Relaxed structures from a DFT study of interstitial C at the C core of the basal 30° Shockley partial in SiC (P63mc)

They can include metastable forms and reference structures, such as a clean host or a free molecule. Learned potentials proposed many of the starting structures, and made any amorphous part.

The defect in the dipole's cell (C449Si448, charge -1, net moment 1 μB), relaxed in r2SCAN:
897
Lattice="19.1785 -20.1684 -0.681 18.2296 20.1684 0.7312 0 0 12.3107" pbc="T T T"
Si 20.819 -2.2 0.132
C 15.4 -0.33 0.083
Si 11.876 0.303 0.095
C 17.265 -17.957 0.19
Si 20.832 -17.333 0.192
C 20.883 -15.442 0.247
C 20.898 -5.354 0.242
Si 19.106 -4.728 0.229
C 19.055 -2.834 0.157
C 24.434 -2.801 0.185
Si 15.487 -2.217 0.191
Si 26.209 -2.139 0.197
C 15.55 -15.434 0.285
Si 19.111 -14.809 0.258
C 19.139 -12.913 0.29
C 24.5 -12.928 0.311
Si 15.584 -12.287 0.324
Si 20.925 -12.29 0.29
C 15.592 -10.403 0.324
C 20.931 -10.398 0.301
Si 17.369 -9.771 0.301
Si 22.714 -9.764 0.322
C 17.362 -7.879 0.284
C 22.706 -7.861 0.317
Si 15.582 -7.258 0.299
Si 20.919 -7.244 0.283
C 15.562 -5.374 0.271
Si 13.779 -4.75 0.311
Si 24.474 -4.698 0.278
C 13.738 -2.86 0.272
C 10.231 -0.532 0.264
C 13.804 -12.903 0.364
C 10.257 -10.39 0.428
C 26.288 -10.408 0.382
Si 12.036 -9.771 0.376
Si 28.072 -9.774 0.449
C 12.033 -7.891 0.357
Si 10.254 -7.278 0.418
Si 26.286 -7.215 0.391
C 10.251 -5.407 0.428
C 26.281 -5.301 0.358
Si 10.249 -2.345 0.425
C 28.067 -7.858 0.476
Si 8.474 -4.784 0.506
Si 29.894 -4.701 0.543
C 31.672 -5.352 0.596
C 8.475 -2.915 0.559
C 29.939 -2.803 0.603
C 3.217 -2.844 0.666
Si 5 -2.219 0.651
Si 31.752 -2.193 0.689
C 5.071 -0.325 0.747
Si 8.627 0.245 0.723
C 31.877 -0.298 0.836
Si 3.324 0.312 0.773
Si 35.417 0.321 0.836
Si 30.141 0.343 0.91
C 3.419 2.203 0.868
Si 7.052 2.786 0.922
C 8.831 2.104 0.984
C 30.201 2.242 1.025
Si 33.737 2.845 0.96
C 7.087 4.683 0.991
Si 5.305 5.335 0.959
Si 7.115 7.851 1.035
Si 28.48 2.972 1.142
Si 10.693 5.269 1.101
Si 32.016 5.375 1.069
C 10.69 7.201 1.119
C 28.49 4.827 1.163
Si 26.71 5.421 1.241
C 26.709 7.298 1.233
Si 12.47 7.846 1.206
Si 28.488 7.906 1.173
C 12.464 9.751 1.216
Si 24.927 10.401 1.229
C 24.928 12.28 1.225
Si 12.472 12.92 1.248
C 25.001 2.252 1.316
C 12.509 4.702 1.272
C 23.184 4.753 1.323
Si 16.079 5.349 1.33
Si 21.406 5.373 1.344
C 16.055 7.247 1.285
C 21.386 7.265 1.311
Si 17.829 7.876 1.305
Si 23.154 7.897 1.286
C 17.819 9.765 1.293
C 23.15 9.776 1.267
Si 14.247 10.387 1.262
Si 19.597 10.399 1.294
C 14.252 12.29 1.282
C 19.603 12.292 1.301
Si 17.827 12.915 1.309
Si 23.159 12.91 1.271
C 17.851 14.804 1.34
C 23.173 14.791 1.302
Si 16.08 15.437 1.339
Si 21.41 15.432 1.338
Si 25.075 0.352 1.437
C 14.366 2.191 1.434
C 19.713 2.216 1.429
Si 12.553 2.809 1.374
Si 17.924 2.836 1.428
Si 23.226 2.865 1.372
C 17.87 4.726 1.36
C 16.129 17.333 1.4
Si 17.919 17.963 1.417
C 23.346 -0.298 1.526
Si 19.811 0.32 1.534
C 17.996 19.859 1.494
C 18.066 -0.322 1.573
Si 14.482 0.296 1.613
C 19.925 -17.959 1.717
Si 18.163 -17.329 1.737
C 16.397 -2.847 1.73
C 21.733 -2.823 1.694
Si 18.152 -2.21 1.684
Si 23.503 -2.182 1.689
C 12.732 -0.36 1.717
C 18.212 -15.439 1.792
Si 16.444 -14.805 1.823
Si 21.791 -14.815 1.795
C 21.817 -12.915 1.827
Si 18.251 -12.29 1.833
Si 23.607 -12.296 1.847
C 18.259 -10.402 1.839
Si 20.039 -9.768 1.837
C 14.698 -7.885 1.847
C 20.031 -7.872 1.824
Si 18.248 -7.252 1.816
C 18.227 -5.365 1.78
C 23.583 -5.336 1.819
Si 16.442 -4.738 1.792
Si 21.784 -4.719 1.775
C 27.207 -2.722 1.816
Si 12.843 -2.236 1.817
C 16.469 -12.913 1.854
Si 12.923 -12.274 1.914
C 12.928 -10.398 1.906
C 23.609 -10.397 1.867
Si 14.704 -9.772 1.867
Si 25.395 -9.764 1.911
C 25.388 -7.85 1.919
Si 12.918 -7.27 1.885
Si 23.599 -7.232 1.86
C 12.905 -5.391 1.87
Si 27.191 -4.657 1.903
Si 9.365 -9.773 1.976
C 9.362 -7.899 1.963
Si 7.588 -7.277 2.026
Si 28.965 -7.227 2.033
Si 11.126 -4.775 1.962
C 11.096 -2.882 1.991
C 7.593 -5.406 2.053
C 28.975 -5.32 2.05
Si 5.834 -4.751 2.11
Si 7.646 -2.257 2.137
Si 29.051 -2.161 2.144
Si 32.58 -4.724 2.159
C 5.862 -2.862 2.171
C 32.63 -2.826 2.227
Si 2.345 -2.208 2.216
Si 34.429 -2.202 2.266
C 7.744 -0.371 2.262
C 2.413 -0.313 2.291
Si 0.662 0.318 2.314
Si 5.99 0.289 2.299
Si 27.636 0.55 2.347
C 34.516 -0.306 2.364
Si 32.759 0.329 2.401
C 6.113 2.178 2.436
Si 4.339 2.821 2.425
C 29.274 -0.294 2.454
C 32.842 2.219 2.495
C 4.389 4.715 2.483
Si 9.779 2.718 2.598
Si 31.091 2.861 2.566
C 9.793 4.639 2.62
C 31.124 4.75 2.614
Si 8.003 5.301 2.552
C 8.008 7.217 2.582
Si 9.795 7.84 2.646
C 27.621 2.369 2.705
Si 29.369 5.419 2.695
C 29.376 7.296 2.704
C 9.787 9.751 2.677
Si 11.569 10.389 2.745
Si 25.853 2.918 2.825
C 25.828 4.791 2.799
Si 13.399 5.337 2.804
Si 24.055 5.397 2.846
C 13.38 7.238 2.764
C 24.044 7.282 2.822
Si 15.156 7.867 2.812
Si 20.494 7.884 2.847
Si 25.818 7.904 2.778
C 15.146 9.761 2.807
C 20.487 9.77 2.831
C 25.815 9.777 2.76
Si 16.926 10.394 2.83
Si 22.262 10.403 2.811
C 11.569 12.299 2.772
C 16.932 12.291 2.843
C 22.267 12.29 2.813
Si 15.152 12.914 2.831
Si 20.495 12.915 2.84
C 11.615 2.136 2.897
C 22.362 2.229 2.931
C 15.198 4.717 2.872
C 20.531 4.736 2.894
Si 18.748 5.361 2.891
C 18.723 7.256 2.851
C 15.177 14.807 2.862
C 20.515 14.801 2.871
Si 18.748 15.436 2.888
C 18.791 17.329 2.945
C 26.056 -0.248 2.99
Si 22.45 0.335 3.046
C 17.053 2.207 2.98
Si 15.252 2.825 2.955
Si 20.582 2.847 2.953
C 15.432 -0.335 3.14
C 20.707 -0.312 3.092
Si 17.167 0.311 3.094
C 19.055 -2.835 3.237
Si 20.818 -2.199 3.212
C 17.264 -17.957 3.266
Si 20.83 -17.332 3.268
C 20.883 -15.441 3.324
Si 19.111 -14.809 3.335
C 15.57 -5.38 3.347
C 20.898 -5.355 3.321
Si 19.107 -4.729 3.307
C 13.759 -2.875 3.338
C 24.45 -2.788 3.261
Si 15.503 -2.223 3.261
Si 26.237 -2.119 3.28
Si 11.803 0.25 3.277
C 15.55 -15.434 3.362
C 13.805 -12.904 3.442
C 19.139 -12.913 3.367
C 24.499 -12.925 3.389
Si 15.584 -12.288 3.401
Si 20.925 -12.29 3.367
C 15.593 -10.405 3.4
C 20.932 -10.398 3.379
Si 17.37 -9.772 3.379
Si 22.715 -9.765 3.4
C 12.034 -7.896 3.435
C 17.365 -7.881 3.361
C 22.706 -7.863 3.394
Si 15.585 -7.262 3.376
Si 20.919 -7.245 3.361
C 26.283 -5.301 3.434
Si 13.79 -4.761 3.386
Si 24.48 -4.691 3.355
C 10.256 -10.391 3.506
C 26.288 -10.406 3.46
Si 12.037 -9.775 3.453
Si 28.071 -9.773 3.526
Si 10.252 -7.292 3.49
Si 26.286 -7.214 3.467
C 10.246 -5.429 3.501
C 28.067 -7.858 3.553
Si 8.476 -4.793 3.59
Si 29.893 -4.702 3.625
Si 10.234 -2.326 3.604
C 31.671 -5.352 3.675
C 8.474 -2.922 3.655
C 3.211 -2.846 3.74
C 29.935 -2.804 3.693
Si 4.989 -2.22 3.725
Si 31.747 -2.188 3.774
C 5.052 -0.327 3.806
Si 3.311 0.313 3.839
C 31.858 -0.294 3.932
Si 8.579 0.257 3.856
Si 35.418 0.321 3.913
C 3.417 2.203 3.943
Si 30.101 0.351 4.005
Si 7.032 2.798 4.013
Si 33.736 2.846 4.037
Si 5.299 5.34 4.039
C 10.217 -0.51 4.147
C 8.809 2.135 4.073
C 30.204 2.24 4.109
C 7.08 4.693 4.07
Si 32.017 5.375 4.146
Si 7.113 7.855 4.114
Si 28.474 2.928 4.229
C 28.486 4.803 4.245
Si 10.701 5.291 4.188
C 10.693 7.21 4.197
C 12.508 4.69 4.331
Si 26.712 5.415 4.32
C 26.709 7.294 4.311
Si 12.474 7.852 4.283
Si 28.487 7.907 4.251
C 12.465 9.754 4.294
C 23.15 9.776 4.345
Si 14.248 10.389 4.34
Si 24.926 10.4 4.307
C 24.928 12.279 4.303
Si 12.471 12.921 4.325
Si 23.158 12.909 4.348
C 25.001 2.261 4.39
Si 12.539 2.794 4.424
Si 23.227 2.866 4.447
C 17.871 4.727 4.439
C 23.184 4.753 4.4
Si 16.08 5.35 4.407
Si 21.406 5.373 4.421
C 16.056 7.247 4.363
C 21.385 7.265 4.388
Si 17.829 7.876 4.383
Si 23.154 7.897 4.363
C 17.819 9.766 4.371
Si 19.597 10.399 4.371
C 14.253 12.291 4.36
C 19.603 12.292 4.379
Si 17.827 12.915 4.387
C 17.851 14.804 4.418
C 23.17 14.79 4.378
Si 16.08 15.437 4.416
Si 21.407 15.431 4.415
Si 25.115 0.369 4.498
C 14.366 2.191 4.495
C 19.714 2.216 4.509
Si 17.925 2.836 4.508
C 16.129 17.332 4.477
Si 17.918 17.963 4.494
C 23.367 -0.289 4.587
Si 19.808 0.32 4.615
C 17.995 19.859 4.572
C 12.855 -0.369 4.738
C 18.061 -0.321 4.656
Si 14.546 0.296 4.658
C 19.923 -17.959 4.793
Si 18.161 -17.329 4.814
C 16.396 -2.846 4.811
C 21.737 -2.821 4.77
Si 18.152 -2.209 4.764
Si 23.508 -2.175 4.761
C 18.211 -15.439 4.869
Si 16.443 -14.805 4.901
Si 21.787 -14.812 4.873
C 16.468 -12.912 4.932
C 21.815 -12.913 4.905
Si 18.25 -12.29 4.911
Si 23.606 -12.296 4.927
C 18.259 -10.402 4.917
C 23.61 -10.397 4.945
Si 14.708 -9.777 4.945
Si 20.039 -9.768 4.915
C 14.707 -7.896 4.925
C 20.031 -7.873 4.902
Si 18.248 -7.253 4.894
Si 23.599 -7.232 4.936
C 12.931 -5.423 4.945
C 18.227 -5.366 4.858
C 23.584 -5.336 4.893
Si 16.442 -4.739 4.871
Si 21.786 -4.717 4.851
C 27.198 -2.732 4.897
Si 12.88 -2.263 4.878
Si 12.924 -12.274 4.991
C 12.929 -10.398 4.985
Si 25.395 -9.763 4.989
C 9.363 -7.897 5.044
C 25.389 -7.849 4.996
Si 12.931 -7.288 4.962
Si 11.155 -4.841 5.021
Si 27.189 -4.66 4.982
C 11.172 -3.013 5.025
Si 9.365 -9.773 5.055
Si 7.587 -7.278 5.105
Si 28.965 -7.228 5.111
C 7.588 -5.407 5.13
C 28.973 -5.323 5.129
Si 5.827 -4.755 5.187
Si 32.582 -4.725 5.236
C 5.838 -2.87 5.246
Si 7.601 -2.251 5.207
Si 29.022 -2.149 5.223
C 32.635 -2.829 5.303
Si 2.345 -2.208 5.294
Si 34.431 -2.202 5.342
C 7.607 -0.361 5.31
C 2.416 -0.313 5.37
C 34.523 -0.307 5.44
Si 0.662 0.318 5.392
Si 5.918 0.3 5.372
C 29.161 -0.263 5.515
Si 32.772 0.33 5.47
C 6.092 2.187 5.516
Si 4.327 2.83 5.504
C 32.846 2.22 5.572
Si 31.095 2.863 5.64
C 4.384 4.72 5.562
Si 8.003 5.305 5.631
Si 9.797 2.733 5.673
C 9.798 4.651 5.696
C 31.125 4.752 5.691
C 8.008 7.22 5.66
Si 9.795 7.845 5.726
C 27.592 2.372 5.779
Si 29.371 5.421 5.764
C 13.377 7.231 5.838
C 29.377 7.297 5.779
C 9.787 9.754 5.755
C 25.815 9.777 5.838
Si 11.569 10.39 5.823
C 11.569 12.299 5.85
C 10.246 -0.518 5.91
Si 25.838 2.929 5.9
C 15.195 4.715 5.948
C 25.823 4.798 5.878
Si 13.396 5.327 5.88
Si 24.052 5.4 5.924
C 18.724 7.256 5.929
C 24.042 7.284 5.9
Si 15.155 7.865 5.889
Si 20.495 7.885 5.925
Si 25.817 7.904 5.855
C 15.145 9.759 5.885
C 20.487 9.77 5.909
Si 16.925 10.393 5.907
Si 22.263 10.403 5.889
C 16.932 12.291 5.921
C 22.267 12.29 5.891
Si 15.152 12.914 5.909
Si 20.495 12.915 5.918
C 15.178 14.806 5.94
C 20.514 14.801 5.949
C 25.949 -0.286 6.047
C 11.642 2.156 5.955
C 22.366 2.23 6.008
Si 15.242 2.824 6.03
Si 20.584 2.847 6.031
C 20.532 4.736 5.972
Si 18.749 5.361 5.969
Si 18.747 15.436 5.966
C 18.79 17.33 6.023
Si 22.462 0.335 6.115
Si 27.59 0.554 6.142
C 17.045 2.207 6.057
C 15.419 -0.331 6.231
C 20.715 -0.312 6.168
Si 11.879 0.265 6.184
Si 17.16 0.311 6.181
C 17.264 -17.957 6.346
Si 20.825 -17.331 6.345
C 19.058 -2.834 6.316
C 24.434 -2.801 6.34
Si 15.5 -2.219 6.345
Si 20.821 -2.2 6.29
C 15.549 -15.434 6.44
C 20.881 -15.44 6.401
Si 19.11 -14.808 6.413
C 19.138 -12.913 6.445
Si 20.924 -12.29 6.445
C 17.364 -7.88 6.439
Si 20.92 -7.245 6.439
C 15.567 -5.378 6.427
C 20.899 -5.354 6.398
Si 19.108 -4.729 6.385
Si 24.474 -4.698 6.433
C 13.755 -2.867 6.425
Si 26.209 -2.139 6.352
C 13.804 -12.904 6.52
C 24.5 -12.927 6.467
Si 15.584 -12.288 6.48
C 15.593 -10.404 6.481
C 20.932 -10.398 6.457
C 26.288 -10.405 6.538
Si 12.037 -9.774 6.532
Si 17.369 -9.772 6.457
Si 22.714 -9.763 6.477
C 12.034 -7.895 6.513
C 22.707 -7.861 6.472
Si 15.584 -7.261 6.454
Si 26.285 -7.215 6.547
C 26.281 -5.301 6.514
Si 13.787 -4.757 6.465
Si 10.253 -2.322 6.493
C 10.257 -10.392 6.585
Si 28.071 -9.772 6.605
C 28.067 -7.858 6.632
Si 10.252 -7.287 6.574
C 10.248 -5.421 6.577
Si 8.479 -4.783 6.656
Si 29.894 -4.701 6.698
C 8.485 -2.907 6.697
C 31.672 -5.351 6.752
C 3.211 -2.846 6.821
C 29.939 -2.803 6.758
Si 4.989 -2.22 6.807
Si 31.752 -2.193 6.845
Si 8.654 0.242 6.763
C 5.044 -0.328 6.896
Si 3.307 0.313 6.927
C 31.878 -0.298 6.991
Si 35.416 0.321 6.993
C 3.408 2.204 7.02
Si 30.141 0.343 7.065
C 8.84 2.111 7.125
Si 7.042 2.783 7.085
Si 33.736 2.845 7.116
C 7.087 4.684 7.146
Si 5.301 5.336 7.117
C 30.201 2.242 7.18
Si 32.016 5.375 7.225
Si 7.113 7.857 7.194
Si 28.48 2.971 7.298
C 28.49 4.827 7.319
Si 10.7 5.298 7.272
C 10.692 7.214 7.274
Si 28.487 7.905 7.329
C 12.504 4.691 7.411
Si 26.71 5.421 7.397
C 16.055 7.247 7.44
C 26.708 7.297 7.389
Si 12.474 7.851 7.361
Si 23.154 7.897 7.441
C 12.465 9.754 7.371
C 17.819 9.765 7.449
C 23.15 9.776 7.423
Si 14.248 10.388 7.418
Si 19.597 10.399 7.449
Si 24.926 10.4 7.385
C 14.253 12.29 7.438
C 24.928 12.28 7.382
Si 12.472 12.921 7.404
Si 23.157 12.909 7.427
C 25.001 2.252 7.472
Si 12.53 2.796 7.509
Si 23.226 2.865 7.528
C 17.87 4.727 7.515
C 23.185 4.753 7.479
Si 16.079 5.349 7.485
Si 21.406 5.373 7.5
C 21.385 7.265 7.466
Si 17.829 7.876 7.461
C 19.603 12.292 7.457
Si 17.827 12.914 7.465
C 17.85 14.804 7.496
C 23.17 14.79 7.458
Si 16.079 15.437 7.494
Si 21.407 15.431 7.493
Si 25.076 0.352 7.593
C 14.352 2.194 7.575
C 19.713 2.216 7.584
Si 17.923 2.837 7.583
C 16.128 17.333 7.556
Si 17.918 17.963 7.573
C 18.065 -0.321 7.732
C 23.347 -0.298 7.683
Si 14.479 0.3 7.735
Si 19.811 0.32 7.691
C 17.994 19.859 7.652
Si 18.152 -2.209 7.842
Si 23.503 -2.182 7.845
C 12.72 -0.347 7.796
C 19.924 -17.959 7.873
Si 18.162 -17.329 7.893
C 18.211 -15.439 7.947
Si 21.788 -14.814 7.95
C 18.227 -5.365 7.936
Si 16.442 -4.737 7.949
Si 21.784 -4.719 7.931
C 16.397 -2.845 7.888
C 21.733 -2.823 7.851
Si 16.444 -14.805 7.979
C 16.469 -12.912 8.01
C 21.815 -12.914 7.982
Si 18.25 -12.289 7.989
Si 23.605 -12.294 8.004
C 18.259 -10.401 7.995
C 23.609 -10.396 8.022
Si 14.703 -9.771 8.022
Si 20.039 -9.768 7.993
C 14.697 -7.883 8.002
C 20.031 -7.872 7.979
Si 12.916 -7.266 8.039
Si 18.248 -7.252 7.972
Si 23.599 -7.232 8.016
C 12.901 -5.386 8.021
C 23.583 -5.336 7.974
C 27.207 -2.722 7.971
Si 12.838 -2.231 7.95
Si 12.923 -12.274 8.07
C 12.928 -10.397 8.063
Si 9.364 -9.772 8.133
Si 25.395 -9.764 8.068
C 9.362 -7.897 8.121
C 25.388 -7.85 8.075
Si 11.122 -4.764 8.091
Si 27.191 -4.657 8.059
C 11.087 -2.861 8.083
Si 7.589 -7.273 8.181
Si 28.965 -7.227 8.189
C 7.595 -5.4 8.204
C 28.975 -5.32 8.206
Si 5.835 -4.749 8.262
Si 32.58 -4.724 8.315
C 5.864 -2.861 8.318
Si 7.648 -2.247 8.274
Si 29.051 -2.161 8.299
C 7.752 -0.364 8.335
C 32.63 -2.826 8.383
Si 2.345 -2.208 8.373
Si 34.429 -2.202 8.422
Si 5.993 0.289 8.421
C 2.412 -0.314 8.451
C 34.516 -0.306 8.521
Si 0.662 0.319 8.472
Si 27.636 0.55 8.503
C 29.274 -0.294 8.61
Si 32.76 0.329 8.557
C 6.093 2.179 8.579
Si 4.328 2.822 8.574
C 4.385 4.717 8.639
C 32.842 2.219 8.65
Si 9.769 2.735 8.746
Si 31.091 2.861 8.721
Si 8.001 5.306 8.711
C 8.008 7.221 8.736
C 9.795 4.653 8.768
C 31.124 4.75 8.77
Si 9.795 7.842 8.808
C 9.788 9.753 8.834
C 27.621 2.369 8.861
Si 29.37 5.419 8.85
C 13.377 7.232 8.916
C 29.376 7.296 8.86
Si 25.818 7.905 8.934
C 25.816 9.777 8.916
Si 11.569 10.389 8.901
C 11.569 12.299 8.927
C 11.62 2.16 9.05
Si 25.853 2.918 8.981
C 15.195 4.714 9.024
C 25.829 4.791 8.954
Si 13.395 5.328 8.959
Si 18.747 5.36 9.047
Si 24.055 5.397 9.001
C 18.723 7.255 9.007
C 24.044 7.282 8.978
Si 15.154 7.864 8.967
Si 20.494 7.884 9.003
C 15.145 9.759 8.963
C 20.486 9.77 8.987
Si 16.925 10.393 8.985
Si 22.262 10.403 8.967
C 16.931 12.291 8.999
C 22.267 12.29 8.969
Si 15.152 12.914 8.987
Si 20.495 12.915 8.996
C 15.177 14.807 9.018
C 20.515 14.801 9.028
Si 18.748 15.436 9.044
C 26.057 -0.248 9.146
C 17.045 2.206 9.131
C 22.36 2.23 9.086
Si 15.244 2.823 9.107
Si 20.58 2.847 9.109
C 20.53 4.736 9.05
C 18.791 17.329 9.102
C 20.704 -0.312 9.249
Si 17.15 0.311 9.246
Si 22.449 0.335 9.202
C 15.404 -0.331 9.288
Si 11.834 0.281 9.334
C 17.265 -17.957 9.423
Si 20.831 -17.333 9.424
C 19.053 -2.834 9.395
C 24.45 -2.788 9.417
Si 15.488 -2.218 9.414
Si 20.817 -2.2 9.369
Si 26.237 -2.119 9.436
C 15.55 -15.434 9.517
C 20.883 -15.442 9.479
Si 19.111 -14.809 9.491
C 19.139 -12.913 9.523
C 24.495 -12.919 9.544
Si 20.924 -12.29 9.523
C 20.931 -10.398 9.534
Si 17.369 -9.771 9.534
C 17.362 -7.878 9.516
C 22.706 -7.863 9.55
Si 15.581 -7.257 9.531
Si 20.919 -7.245 9.517
C 15.562 -5.373 9.502
C 20.897 -5.354 9.476
Si 13.779 -4.749 9.539
Si 19.105 -4.728 9.464
Si 24.48 -4.691 9.51
C 13.737 -2.86 9.488
C 13.805 -12.903 9.598
Si 15.584 -12.287 9.557
C 15.592 -10.403 9.556
C 26.288 -10.407 9.616
Si 12.036 -9.77 9.609
Si 22.714 -9.765 9.555
C 12.033 -7.889 9.59
Si 10.253 -7.276 9.644
Si 26.286 -7.215 9.623
C 10.249 -5.405 9.649
C 26.283 -5.301 9.589
C 10.257 -10.388 9.662
Si 28.072 -9.773 9.683
C 28.067 -7.858 9.709
Si 8.475 -4.779 9.741
Si 10.235 -2.311 9.695
C 31.671 -5.352 9.83
Si 29.893 -4.702 9.781
C 8.473 -2.908 9.797
C 29.935 -2.805 9.849
C 3.218 -2.844 9.895
Si 5.001 -2.22 9.879
Si 31.747 -2.189 9.929
C 10.246 -0.476 9.873
C 5.079 -0.327 9.953
Si 3.327 0.312 9.993
Si 8.585 0.31 9.955
C 31.858 -0.294 10.088
Si 35.419 0.321 10.07
C 3.418 2.202 10.098
Si 7.009 2.821 10.145
Si 30.101 0.351 10.16
C 8.747 2.187 10.155
Si 33.737 2.846 10.193
C 7.068 4.708 10.223
Si 5.295 5.348 10.195
C 30.204 2.24 10.265
Si 32.017 5.375 10.302
Si 7.113 7.852 10.273
Si 28.474 2.928 10.384
C 28.486 4.803 10.401
Si 10.694 5.275 10.361
C 10.691 7.204 10.354
Si 12.471 7.846 10.439
Si 28.487 7.909 10.407
C 12.465 9.751 10.449
C 25 2.261 10.545
C 12.51 4.692 10.49
Si 26.713 5.416 10.475
C 16.054 7.245 10.518
C 21.385 7.265 10.543
C 26.71 7.295 10.466
Si 17.828 7.875 10.539
Si 23.154 7.897 10.518
C 17.818 9.765 10.527
C 23.15 9.776 10.5
Si 14.247 10.387 10.495
Si 19.596 10.399 10.527
Si 24.927 10.402 10.462
C 14.252 12.29 10.515
C 19.603 12.292 10.535
C 24.929 12.282 10.458
Si 12.471 12.92 10.481
Si 17.827 12.914 10.543
Si 23.159 12.911 10.503
C 23.173 14.792 10.533
C 14.369 2.191 10.65
Si 12.547 2.8 10.598
Si 23.226 2.866 10.603
C 17.868 4.725 10.593
C 23.184 4.754 10.555
Si 16.077 5.347 10.563
Si 21.406 5.373 10.576
C 17.851 14.804 10.574
Si 16.08 15.437 10.572
Si 21.41 15.433 10.57
C 16.13 17.333 10.633
C 23.367 -0.29 10.742
Si 25.115 0.369 10.653
C 19.709 2.215 10.663
Si 17.919 2.834 10.662
Si 17.92 17.963 10.651
C 17.997 19.859 10.73
C 18.047 -0.32 10.81
Si 14.515 0.295 10.82
Si 19.8 0.319 10.769
C 21.737 -2.821 10.925
Si 18.143 -2.208 10.919
Si 23.507 -2.175 10.917
C 12.809 -0.355 10.893
C 19.927 -17.96 10.951
Si 18.164 -17.33 10.97
C 18.212 -15.44 11.025
Si 21.788 -14.813 11.029
Si 18.246 -7.251 11.049
C 18.223 -5.363 11.013
C 23.584 -5.336 11.049
Si 16.435 -4.735 11.026
Si 21.785 -4.717 11.007
C 16.384 -2.841 10.965
Si 12.855 -2.236 11.036
Si 16.444 -14.805 11.056
C 16.469 -12.912 11.087
C 21.815 -12.914 11.06
Si 12.924 -12.272 11.147
Si 18.251 -12.289 11.067
Si 23.605 -12.295 11.082
C 12.928 -10.395 11.14
C 18.259 -10.401 11.072
C 23.609 -10.396 11.101
Si 14.705 -9.773 11.1
Si 20.038 -9.768 11.07
Si 25.395 -9.764 11.145
C 14.702 -7.888 11.08
C 20.029 -7.872 11.057
Si 12.924 -7.274 11.117
Si 23.599 -7.232 11.092
C 12.918 -5.403 11.1
Si 27.189 -4.66 11.137
C 27.198 -2.733 11.052
Si 9.366 -9.767 11.21
C 9.366 -7.888 11.198
C 25.389 -7.849 11.152
Si 11.142 -4.802 11.177
C 11.136 -2.953 11.185
C 10.186 0.142 11.247
Si 7.589 -7.274 11.259
Si 28.965 -7.229 11.266
C 7.591 -5.404 11.284
C 28.973 -5.324 11.284
Si 5.831 -4.751 11.342
Si 32.582 -4.725 11.392
C 5.85 -2.868 11.401
Si 2.353 -2.208 11.449
Si 7.62 -2.239 11.364
Si 29.022 -2.149 11.378
C 32.635 -2.829 11.458
Si 34.431 -2.202 11.498
C 7.654 -0.357 11.474
C 2.43 -0.313 11.525
Si 0.671 0.317 11.548
Si 5.953 0.299 11.522
C 34.523 -0.307 11.595
Si 32.772 0.33 11.626
C 29.161 -0.263 11.67
C 6.097 2.19 11.664
C 32.846 2.22 11.728
Si 4.332 2.828 11.659
C 4.383 4.72 11.717
Si 9.811 2.548 11.769
Si 31.095 2.863 11.795
C 9.8 4.597 11.847
C 31.125 4.752 11.847
Si 8.021 5.284 11.784
C 8.011 7.212 11.815
C 27.592 2.372 11.934
Si 29.371 5.422 11.919
C 29.377 7.297 11.934
Si 9.794 7.838 11.883
C 9.787 9.751 11.911
C 25.823 4.798 12.033
Si 13.395 5.326 12.04
C 13.377 7.231 11.995
Si 15.154 7.864 12.045
Si 25.818 7.906 12.01
C 15.144 9.759 12.04
C 25.817 9.78 11.993
Si 11.569 10.388 11.978
Si 22.263 10.403 12.044
C 11.569 12.298 12.005
C 22.268 12.291 12.046
Si 25.838 2.929 12.055
C 15.195 4.713 12.106
C 20.532 4.736 12.127
Si 18.748 5.36 12.124
Si 24.052 5.401 12.079
C 18.723 7.255 12.084
C 24.043 7.285 12.055
Si 20.495 7.884 12.08
C 20.487 9.77 12.064
Si 16.925 10.393 12.063
C 16.931 12.29 12.076
Si 15.152 12.913 12.064
Si 20.496 12.916 12.074
C 15.178 14.806 12.095
C 20.517 14.802 12.105
Si 18.749 15.437 12.122
C 25.949 -0.286 12.202
C 11.701 2.189 12.158
C 17.044 2.206 12.214
C 22.364 2.229 12.163
Si 15.241 2.82 12.189
Si 20.582 2.847 12.185
C 18.795 17.331 12.179
C 20.712 -0.312 12.32
Si 17.147 0.311 12.338
Si 22.46 0.335 12.269
Si 27.59 0.554 12.297
